Relaxed structures from a DFT study of C on O's site next to In on Hf's site in HfO2 (P21/c); at a 3-fold site of O

They can include metastable forms, forms that only their symmetry keeps from distorting, and reference structures, such as a clean host or a free molecule. Many lattices were held, and may come from another functional. Learned potentials proposed many of the starting structures, and made any amorphous part.

A supercell with the defect (1 C, 31 Hf, 1 In and 63 O atoms, net moment 1 μB), relaxed in r2SCAN:
96
Lattice="1.7293 0 -10.4475 9.3624 0 5.2101 -5.1136 -10.3633 0.0068" pbc="T T T"
Hf 0.373 -2.386 -9.365
In -2.513 -10.337 -9.076
O -0.703 -5.929 -8.654
C -1.355 -8.655 -8.543
O 4.396 -1.011 -8.509
O 1.158 -9.041 -7.899
O 1.064 -3.835 -7.946
O 1.562 -6.513 -7.702
O 1.513 -1.351 -7.729
O -1.416 -9.14 -7.17
O 3.387 -4.259 -7.051
Hf 5.062 -5.376 -6.755
Hf 5.18 -0.256 -6.75
Hf -0.029 -5.363 -6.739
Hf 2.235 -7.995 -6.279
Hf 2.194 -2.777 -6.315
Hf 7.309 -2.829 -6.325
O 3.925 -6.878 -6.017
O -1.25 -6.785 -5.965
O 3.85 -1.592 -5.963
O 5.728 -9.036 -5.458
O 0.662 -9.107 -5.301
O 0.636 -3.907 -5.335
O 5.712 -3.92 -5.345
O 1.114 -6.439 -5.109
O 6.267 -6.442 -5.123
O 6.228 -1.268 -5.119
O 1.108 -1.239 -5.124
O -2.122 -8.733 -4.519
O 2.972 -8.648 -4.403
O 2.941 -3.457 -4.43
O 8.019 -3.433 -4.428
Hf -0.453 -7.559 -4.153
Hf 4.709 -7.584 -4.119
Hf -0.445 -2.383 -4.147
Hf 4.645 -2.351 -4.128
Hf -3.358 -10.152 -3.707
Hf 1.755 -10.139 -3.682
Hf 1.77 -4.973 -3.705
Hf 6.875 -4.951 -3.706
O 3.494 -6.061 -3.436
O 3.455 -0.878 -3.364
O 8.584 -0.859 -3.438
O -1.705 -6.161 -3.332
O 0.159 -9.026 -2.702
O 0.165 -3.886 -2.721
O 5.299 -3.827 -2.732
O 5.26 -8.992 -2.643
O 0.663 -6.524 -2.51
O 5.809 -6.468 -2.516
O 0.691 -1.357 -2.54
O 5.78 -1.319 -2.502
O 2.476 -9.501 -1.795
O 2.514 -4.31 -1.835
O 7.618 -4.275 -1.823
O -2.655 -9.474 -1.747
Hf -0.919 -5.464 -1.486
Hf 4.222 -5.392 -1.55
Hf 4.196 -0.208 -1.503
Hf 9.341 -0.193 -1.548
Hf 1.298 -7.99 -1.089
Hf 6.415 -7.944 -1.113
Hf 1.3 -2.839 -1.113
Hf 6.436 -2.794 -1.099
O 3.037 -6.903 -0.833
O 3.005 -1.702 -0.779
O 8.157 -1.72 -0.814
O -2.125 -7.003 -0.661
O -0.281 -9.1 -0.068
O 4.876 -9.095 -0.113
O -0.275 -3.952 -0.116
O 4.885 -3.941 -0.13
O 0.169 -1.352 0.004
O 0.275 -6.422 0.09
O 5.361 -6.448 0.09
O 5.348 -1.258 0.103
O 2.059 -8.639 0.79
O 2.069 -3.492 0.761
O 7.196 -3.483 0.805
Hf 3.762 -7.552 1.044
Hf 3.791 -2.398 1.073
Hf -1.279 -7.536 1.214
Hf 0.908 -10.154 1.52
Hf 6.017 -4.969 1.507
Hf 0.883 -4.949 1.509
O 2.6 -6.047 1.802
O 7.743 -0.87 1.772
O 4.442 -9.027 2.433
O 4.45 -3.863 2.482
O 4.896 -6.521 2.687
O 5 -1.34 2.729
O 1.682 -9.486 3.412
O 6.732 -4.371 3.432
Hf 8.47 -0.233 3.65
Hf 5.485 -7.933 4.029
O 7.267 -1.729 4.381

A supercell with the defect (1 C, 31 Hf, 1 In and 63 O atoms, net moment 1 μB), relaxed in HSE06:
96
Lattice="1.7293 0 -10.4475 9.3624 0 5.2101 -5.1136 -10.3633 0.0068" pbc="T T T"
In -2.515 -10.356 -9.075
C -1.347 -8.691 -8.568
O -0.717 -5.951 -8.631
O 4.383 -1.041 -8.482
O 1.075 -3.839 -7.956
O 1.169 -9.042 -7.904
O 1.55 -6.513 -7.695
O 1.5 -1.352 -7.724
O -1.399 -9.115 -7.188
O 3.397 -4.245 -7.07
Hf 5.056 -5.377 -6.755
Hf -0.034 -5.362 -6.738
Hf 5.175 -0.257 -6.75
Hf 2.24 -7.997 -6.279
Hf 2.2 -2.777 -6.318
Hf 7.314 -2.829 -6.327
O 3.915 -6.863 -6.001
O -1.26 -6.77 -5.948
O 3.842 -1.579 -5.947
O 5.739 -9.033 -5.465
O 5.724 -3.919 -5.355
O 0.674 -9.105 -5.305
O 0.648 -3.903 -5.345
O 1.104 -6.44 -5.101
O 6.256 -6.443 -5.119
O 6.215 -1.268 -5.113
O 1.1 -1.238 -5.119
O -2.113 -8.744 -4.533
O 2.986 -8.667 -4.421
O 2.953 -3.473 -4.45
O 8.032 -3.456 -4.449
Hf -0.458 -7.558 -4.152
Hf 9.728 -2.388 -4.156
Hf 4.709 -7.587 -4.12
Hf -0.447 -2.381 -4.15
Hf 4.641 -2.349 -4.128
Hf -3.352 -10.151 -3.707
Hf 1.758 -10.138 -3.682
Hf 1.777 -4.972 -3.707
Hf 6.877 -4.952 -3.706
O 3.487 -6.077 -3.42
O 8.572 -0.877 -3.421
O -1.713 -6.173 -3.317
O 3.445 -0.893 -3.348
O 0.168 -9.027 -2.707
O 0.181 -3.885 -2.731
O 5.311 -3.829 -2.741
O 5.266 -8.991 -2.64
O 0.653 -6.522 -2.503
O 5.803 -6.467 -2.511
O 0.681 -1.353 -2.535
O 5.77 -1.317 -2.494
O 2.527 -4.293 -1.855
O -2.647 -9.46 -1.76
O 2.485 -9.485 -1.813
O 7.629 -4.257 -1.84
Hf 4.218 -5.393 -1.552
Hf -0.922 -5.466 -1.487
Hf 4.191 -0.209 -1.501
Hf 9.337 -0.19 -1.548
Hf 1.3 -7.991 -1.088
Hf 6.418 -7.943 -1.112
Hf 1.304 -2.84 -1.116
Hf 6.441 -2.793 -1.099
O 3.027 -6.887 -0.816
O 2.993 -1.686 -0.76
O 8.146 -1.703 -0.796
O -2.132 -6.993 -0.651
O -0.27 -9.101 -0.074
O 4.887 -9.093 -0.116
O -0.262 -3.953 -0.126
O 4.897 -3.941 -0.139
O 0.16 -1.357 0.008
O 5.352 -6.452 0.094
O 0.265 -6.425 0.096
O 5.336 -1.261 0.112
O 2.08 -3.511 0.74
O 2.071 -8.656 0.772
O 7.208 -3.497 0.787
Hf 3.758 -7.552 1.043
Hf 3.785 -2.399 1.074
Hf -1.284 -7.534 1.217
Hf 0.912 -10.153 1.521
Hf 6.024 -4.968 1.505
Hf 0.888 -4.95 1.506
O 2.59 -6.062 1.818
O 7.733 -0.886 1.79
O 4.454 -9.025 2.427
O 4.463 -3.864 2.473
O 4.887 -6.518 2.693
O 4.991 -1.334 2.739
O 1.696 -9.468 3.393
O 6.745 -4.354 3.413
Hf 8.465 -0.233 3.65
Hf 5.486 -7.929 4.025
O 7.255 -1.711 4.401

A supercell with the defect (1 C, 31 Hf, 1 In and 63 O atoms, net moment 1 μB), relaxed in PBEsol:
96
Lattice="1.7293 0 -10.4475 9.3624 0 5.2101 -5.1136 -10.3633 0.0068" pbc="T T T"
Hf 0.379 -2.375 -9.364
In -2.491 -10.323 -9.095
O -0.708 -5.929 -8.657
C -1.356 -8.651 -8.453
O 4.41 -1.003 -8.506
O 1.15 -9.043 -7.893
O 1.065 -3.833 -7.946
O 1.558 -6.517 -7.705
O 1.519 -1.348 -7.736
O -1.407 -9.162 -7.124
O 3.386 -4.264 -7.051
Hf 5.063 -5.38 -6.757
Hf -0.027 -5.366 -6.74
Hf 5.199 -0.272 -6.739
Hf 2.232 -7.999 -6.275
Hf 2.193 -2.78 -6.319
Hf 7.314 -2.837 -6.324
O 3.922 -6.879 -6.019
O -1.249 -6.786 -5.968
O 3.859 -1.606 -5.966
O 5.728 -9.027 -5.465
O 0.666 -9.111 -5.292
O 0.636 -3.906 -5.335
O 5.715 -3.922 -5.342
O 1.113 -6.437 -5.111
O 6.269 -6.44 -5.131
O 6.236 -1.271 -5.114
O 1.112 -1.236 -5.13
O -2.127 -8.719 -4.51
O 2.977 -8.646 -4.402
O 2.941 -3.454 -4.429
O 8.026 -3.432 -4.428
Hf -0.453 -7.554 -4.151
Hf 4.713 -7.577 -4.12
Hf -0.441 -2.376 -4.15
Hf 4.647 -2.346 -4.126
Hf -3.359 -10.143 -3.711
Hf 1.755 -10.132 -3.677
Hf 1.767 -4.966 -3.707
Hf 6.871 -4.944 -3.709
O 3.492 -6.058 -3.438
O 3.456 -0.872 -3.37
O 8.584 -0.857 -3.437
O -1.706 -6.157 -3.332
O 0.158 -9.023 -2.696
O 0.164 -3.885 -2.72
O 5.3 -3.823 -2.73
O 5.257 -8.984 -2.642
O 0.66 -6.523 -2.51
O 5.808 -6.459 -2.524
O 0.691 -1.357 -2.545
O 5.779 -1.317 -2.502
O 2.479 -9.5 -1.794
O 2.515 -4.309 -1.837
O 7.62 -4.275 -1.824
O -2.659 -9.476 -1.749
Hf 4.223 -5.395 -1.552
Hf 9.35 -0.194 -1.551
Hf -0.918 -5.471 -1.484
Hf 4.196 -0.212 -1.503
Hf 1.291 -7.995 -1.087
Hf 6.411 -7.94 -1.118
Hf 1.297 -2.843 -1.116
Hf 6.436 -2.795 -1.1
O 3.031 -6.901 -0.835
O 3.004 -1.704 -0.781
O 8.159 -1.719 -0.816
O -2.13 -7.009 -0.657
O -0.287 -9.1 -0.062
O 4.877 -9.093 -0.114
O -0.272 -3.952 -0.116
O 4.887 -3.941 -0.13
O 0.173 -1.345 -0.001
O 0.269 -6.424 0.093
O 5.36 -6.445 0.082
O 5.348 -1.256 0.101
O 2.058 -8.638 0.789
O 2.07 -3.488 0.762
O 7.198 -3.478 0.804
Hf 3.762 -7.546 1.037
Hf 3.797 -2.395 1.073
Hf -1.291 -7.536 1.22
Hf 0.903 -10.149 1.518
Hf 6.016 -4.962 1.503
Hf 0.879 -4.945 1.506
O 2.597 -6.045 1.8
O 7.742 -0.866 1.769
O 4.438 -9.024 2.428
O 4.452 -3.864 2.483
O 4.893 -6.518 2.674
O 5.012 -1.346 2.728
O 1.679 -9.487 3.411
O 6.734 -4.374 3.43
Hf 8.471 -0.235 3.646
Hf 5.477 -7.932 4.014
O 7.271 -1.73 4.382

A supercell with the defect (1 C, 31 Hf, 1 In and 63 O atoms, net moment 1 μB), relaxed in RPBE:
96
Lattice="1.7293 0 -10.4475 9.3624 0 5.2101 -5.1136 -10.3633 0.0068" pbc="T T T"
Hf 0.387 -2.374 -9.363
In -2.488 -10.296 -9.1
O -0.681 -5.894 -8.695
O 4.433 -0.953 -8.557
C -1.368 -8.606 -8.461
O 1.143 -9.041 -7.892
O 1.051 -3.822 -7.935
O 1.573 -6.518 -7.711
O 1.542 -1.339 -7.744
O -1.43 -9.17 -7.129
O 3.366 -4.289 -7.017
Hf 5.065 -5.377 -6.755
Hf 5.197 -0.263 -6.751
Hf -0.026 -5.365 -6.743
Hf 2.23 -7.995 -6.276
Hf 2.188 -2.773 -6.318
Hf 7.311 -2.832 -6.319
O 3.945 -6.911 -6.051
O -1.242 -6.799 -5.982
O 3.868 -1.614 -5.997
O 5.709 -9.037 -5.449
O 0.646 -9.113 -5.293
O 0.621 -3.913 -5.327
O 5.697 -3.925 -5.333
O 1.126 -6.436 -5.121
O 6.285 -6.442 -5.127
O 6.248 -1.266 -5.125
O 1.123 -1.233 -5.136
O -2.141 -8.708 -4.489
O 2.946 -8.608 -4.366
O 2.916 -3.422 -4.397
O 7.998 -3.39 -4.389
Hf -0.452 -7.559 -4.152
Hf 4.71 -7.579 -4.116
Hf -0.442 -2.386 -4.15
Hf 4.648 -2.35 -4.128
Hf -3.364 -10.151 -3.706
Hf 1.751 -10.137 -3.678
Hf 1.764 -4.971 -3.706
Hf 6.874 -4.947 -3.707
O 3.512 -6.024 -3.471
O 8.61 -0.819 -3.474
O 3.474 -0.847 -3.394
O -1.696 -6.141 -3.348
O 0.141 -9.022 -2.691
O 0.14 -3.888 -2.712
O 5.282 -3.82 -2.721
O 5.246 -8.985 -2.639
O 0.706 -1.367 -2.552
O 0.676 -6.527 -2.519
O 5.815 -6.462 -2.524
O 5.795 -1.321 -2.511
O 2.454 -9.536 -1.758
O 2.487 -4.345 -1.802
O 7.598 -4.307 -1.795
O -2.682 -9.509 -1.709
Hf 4.222 -5.39 -1.55
Hf 9.349 -0.193 -1.552
Hf -0.919 -5.466 -1.482
Hf 4.197 -0.209 -1.503
Hf 1.291 -7.992 -1.087
Hf 6.406 -7.938 -1.113
Hf 1.295 -2.84 -1.113
Hf 6.433 -2.793 -1.101
O 3.054 -6.936 -0.867
O 8.183 -1.756 -0.852
O 3.03 -1.741 -0.817
O -2.117 -7.03 -0.678
O -0.303 -9.104 -0.058
O 4.861 -9.098 -0.107
O -0.29 -3.952 -0.105
O 4.87 -3.944 -0.122
O 0.189 -1.336 -0.005
O 0.285 -6.42 0.085
O 5.37 -6.441 0.084
O 5.365 -1.254 0.092
O 2.033 -8.604 0.825
O 2.045 -3.454 0.797
O 7.175 -3.453 0.838
Hf 3.761 -7.55 1.041
Hf 3.797 -2.398 1.07
Hf -1.292 -7.544 1.213
Hf 0.903 -10.155 1.517
Hf 6.01 -4.968 1.51
Hf 0.875 -4.949 1.511
O 7.767 -0.835 1.733
O 2.618 -6.011 1.769
O 4.423 -9.026 2.44
O 4.434 -3.86 2.493
O 4.906 -6.526 2.675
O 5.02 -1.354 2.718
O 1.655 -9.524 3.449
O 6.705 -4.407 3.47
Hf 8.473 -0.234 3.645
Hf 5.478 -7.937 4.03
O 7.297 -1.768 4.345
